Relaxed crystal structures

TmPtIn (P-62m), relaxed in r2SCAN:
{"group": "P-62m", "cell": {"a": 7.599, "c": 3.772}, "sites": [["Tm", "3f", 0.4058, 0, 0], ["Pt", "1a", 0, 0, 0], ["Pt", "2d", "1/3", "2/3", 0.5], ["In", "3g", 0.737, 0, 0.5]]}

TmPtBi (F-43m), relaxed in r2SCAN:
{"group": "F-43m", "cell": {"a": 6.636}, "sites": [["Tm", "4a", 0, 0, 0], ["Bi", "4b", 0.5, 0.5, 0.5], ["Pt", "4c", 0.25, 0.25, 0.25]]}

Ca2PtIn (Fm-3m), relaxed in r2SCAN:
{"group": "Fm-3m", "cell": {"a": 7.26}, "sites": [["Pt", "4a", 0, 0, 0], ["In", "4b", 0.5, 0.5, 0.5], ["Ca", "8c", 0.25, 0.25, 0.25]]}

Tm2PtZn3 (R-3m), relaxed in r2SCAN:
{"group": "R-3m", "cell": {"a": 5.255, "c": 13.471}, "sites": [["Pt", "3a", 0, 0, 0], ["Tm", "6c", 0, 0, 0.3766], ["Zn", "9d", 0.5, 0, 0.5]]}

TmPtCu3In (R3m), relaxed in r2SCAN:
{"group": "R3m", "cell": {"a": 5.05, "c": 12.849}, "sites": [["Pt", "3a", 0, 0, 0], ["Tm", "3a", 0, 0, 0.3747], ["In", "3a", 0, 0, 0.6219], ["Cu", "9b", 0.5, 0.5, 0.5007]]}

Tm2PtCu3 (R-3m), relaxed in r2SCAN:
{"group": "R-3m", "cell": {"a": 5.153, "c": 12.924}, "sites": [["Pt", "3a", 0, 0, 0], ["Tm", "6c", 0, 0, 0.3749], ["Cu", "9d", 0.5, 0, 0.5]]}

TmPtZn4 (P63/mmc), relaxed in r2SCAN:
{"group": "P6_3/mmc", "cell": {"a": 5.138, "c": 8.636}, "sites": [["Tm", "2b", 0, 0, 0.25], ["Pt", "2c", "1/3", "2/3", 0.25], ["Zn", "2d", "1/3", "2/3", 0.75], ["Zn", "6g", 0.5, 0, 0]]}

TmPtCu3In (P63/mmc), relaxed in r2SCAN:
{"group": "P6_3/mmc", "cell": {"a": 5.146, "c": 8.707}, "sites": [["Tm", "2b", 0, 0, 0.25], ["Pt", "2c", "1/3", "2/3", 0.25], ["In", "2d", "1/3", "2/3", 0.75], ["Cu", "6g", 0.5, 0, 0]]}

Nd2PtIn (Fm-3m), relaxed in r2SCAN:
{"group": "Fm-3m", "cell": {"a": 7.477}, "sites": [["Pt", "4a", 0, 0, 0], ["In", "4b", 0.5, 0.5, 0.5], ["Nd", "8c", 0.25, 0.25, 0.25]]}
